Relaxed surfaces of Cu4MnTe4 (I-42m)

Miller indices refer to the conventional cell with roughly a = 6.0 Å, c = 12.1 Å. A slab's termination, or an adsorbate's site, needn't be the most stable one. Unless it was free, the lattice is the bulk crystal's, which may come from another functional.

A (112) slab (12 Cu, 3 Mn and 12 Te atoms, net moment 10.3 μB), relaxed in r2SCAN with the first 9 atoms held:
27
Lattice="7.3111 0 0 0 8.3836 0 0 0 22.9917" pbc="T T F"
Mn 4.908 4.192 10.574
Te 2.527 0 11.32
Te 6.156 1.976 11.448
Te 6.156 6.407 11.448
Te 2.39 4.192 11.516
Cu 7.182 4.192 12.166
Cu 3.706 2.096 12.292
Cu 3.706 6.288 12.292
Cu 0.23 0 12.417
Te 5.009 0 7.902
Te 4.832 4.192 7.902
Te 1.263 2.108 8.078
Te 1.263 6.276 8.078
Cu 2.607 0 8.674
Cu 6.082 2.166 8.815
Cu 6.082 6.217 8.815
Cu 2.466 4.192 8.963
Mn 0.072 0 9.542
Cu 4.825 4.192 13.491
Mn 2.481 0 14.001
Cu 1.218 2.189 14.63
Cu 1.218 6.194 14.63
Cu 4.901 0 14.678
Te 7.096 4.192 14.836
Te 3.732 2.227 14.932
Te 3.732 6.156 14.932
Te 0.031 0 15.072

A (213) slab (20 Cu, 5 Mn and 20 Te atoms, net moment 17 μB), relaxed in r2SCAN with the first 17 atoms held:
45
Lattice="7.3111 0 0 2.4034 13.036 0 0 0 25.0348" pbc="T T F"
Te 7.196 12.788 10.642
Cu 8.513 10.562 10.838
Te 1.248 1.907 11.16
Cu 4.678 12.617 11.269
Te 4.93 3.847 11.557
Cu 6.109 1.569 11.942
Mn 7.311 8.087 11.942
Te 1.248 5.72 12.201
Cu 2.634 3.558 12.616
Te 4.793 7.839 12.851
Cu 6.109 5.613 13.046
Te 8.559 9.994 13.368
Cu 2.274 7.668 13.477
Te 4.93 11.935 13.766
Mn 4.908 3.139 14.151
Cu 6.109 9.657 14.151
Te 6.156 0.772 14.41
Te 7.249 0.739 7.009
Te 3.605 2.783 7.725
Cu 3.359 11.701 7.866
Te 7.429 4.756 8.263
Cu 5.186 1.012 8.475
Cu 1.158 2.374 8.556
Te 3.681 6.69 8.927
Cu 5.034 4.502 8.993
Te 7.312 8.794 9.368
Mn 7.289 0.028 9.708
Cu 8.518 6.589 9.717
Mn 2.473 4.288 9.803
Te 3.674 10.59 10.041
Cu 5.002 8.319 10.351
Cu 7.3 7.37 14.808
Cu 2.637 11.561 14.97
Te 2.436 2.84 15.097
Cu 7.262 2.904 15.123
Cu 3.742 0.586 15.299
Cu 3.639 5.019 15.502
Te 6.157 5.096 15.639
Te 2.277 7.014 16.061
Cu 3.668 9.056 16.365
Mn 4.919 11.384 16.437
Te 6.192 8.918 16.671
Cu 7.44 11.117 16.964
Te 2.552 11.016 17.498
Te 3.844 0.109 17.793

A (111) slab (24 Cu, 6 Mn and 24 Te atoms, net moment 20.9 μB), relaxed in r2SCAN with the first 20 atoms held:
54
Lattice="8.3836 0 0 -4.1918 12.6924 0 0 0 25.8489" pbc="T T F"
Cu 4.192 10.072 10.796
Te 4.192 4.948 11.097
Te 0 4.869 11.322
Mn 0 0 11.712
Cu -2.096 6.346 11.712
Cu 2.096 6.346 11.712
Te 2.215 1.438 12.215
Te 6.168 1.438 12.215
Cu 0 2.62 12.629
Cu 4.192 3.034 12.774
Te 0 10.602 13.075
Te 4.192 10.523 13.3
Mn 4.192 5.654 13.691
Cu -2.096 12 13.691
Cu 2.096 12 13.691
Te -1.976 7.092 14.194
Te 1.976 7.092 14.194
Cu 4.192 8.274 14.607
Cu 0 8.688 14.752
Te 0 3.564 15.053
Te 4.192 6.362 6.966
Te 0 6.171 7.183
Cu -2.149 7.094 8.172
Cu 2.149 7.094 8.172
Te 2.088 2.823 8.314
Te 6.296 2.823 8.314
Cu 4.192 4.287 8.378
Cu 0 4.225 8.849
Te 4.192 11.977 9.108
Te 0 12.028 9.2
Cu 2.054 0.651 9.706
Cu 6.329 0.651 9.706
Mn 0 7.034 9.718
Mn 4.192 2.155 10.038
Te -2.189 8.503 10.27
Te 2.189 8.503 10.27
Cu 0 9.852 10.567
Cu 0 0.885 14.589
Te 4.192 3.517 15.284
Mn 0 11.319 15.638
Cu 2.11 4.993 15.747
Cu 6.274 4.993 15.747
Cu 4.192 1.137 15.999
Te 1.929 0.074 16.233
Te 6.455 0.074 16.233
Cu -2.193 10.26 16.621
Cu 2.193 10.26 16.621
Cu 4.192 6.37 16.737
Te 4.192 8.923 17.221
Te 0 9.212 17.332
Mn 0 4.28 17.554
Cu 0 6.797 17.924
Te 2.173 5.579 18.291
Te 6.211 5.579 18.291

A (114) slab (20 Cu, 5 Mn and 20 Te atoms, net moment 17.4 μB), relaxed in r2SCAN with the first 18 atoms held:
45
Lattice="8.3836 0 0 4.1918 10.3037 0 0 0 25.4454" pbc="T T F"
Cu 2.096 1.777 10.974
Cu 6.288 1.777 10.974
Te 1.976 4.368 10.995
Te 6.407 4.368 10.995
Cu 4.192 5.096 12.014
Te 8.384 7.882 12.102
Mn 8.384 0.072 12.192
Te 4.192 7.687 12.241
Cu 8.384 5.351 12.371
Te 2.215 0.957 13.432
Te 6.168 0.957 13.432
Cu 6.288 8.67 13.411
Cu 10.48 8.67 13.411
Cu 8.384 1.685 14.451
Te 4.192 4.471 14.539
Mn 8.384 6.965 14.629
Te 8.384 4.277 14.678
Cu 4.192 1.94 14.808
Te 4.192 4.469 6.936
Te 8.384 4.438 7.229
Cu 4.192 2.124 7.64
Cu 2.195 5.18 8.383
Cu 6.189 5.18 8.383
Te 6.272 7.761 8.476
Te 10.496 7.761 8.476
Cu 8.384 3.251 9.438
Mn 8.384 6.136 9.454
Cu 8.384 8.684 9.544
Te 8.384 0.739 9.641
Mn 4.192 3.713 9.583
Te 4.192 0.887 9.754
Cu 4.192 8.418 9.794
Cu 4.192 9.387 14.959
Cu 6.286 5.223 15.856
Cu 10.481 5.223 15.856
Te 6.177 7.849 15.913
Te 10.59 7.849 15.913
Cu 8.384 8.98 16.254
Te 8.384 0.782 16.984
Te 4.192 0.965 17.223
Mn 4.192 3.731 17.186
Cu 1.994 2.237 17.277
Cu 6.389 2.237 17.277
Te 2.008 4.514 18.304
Te 6.375 4.514 18.304
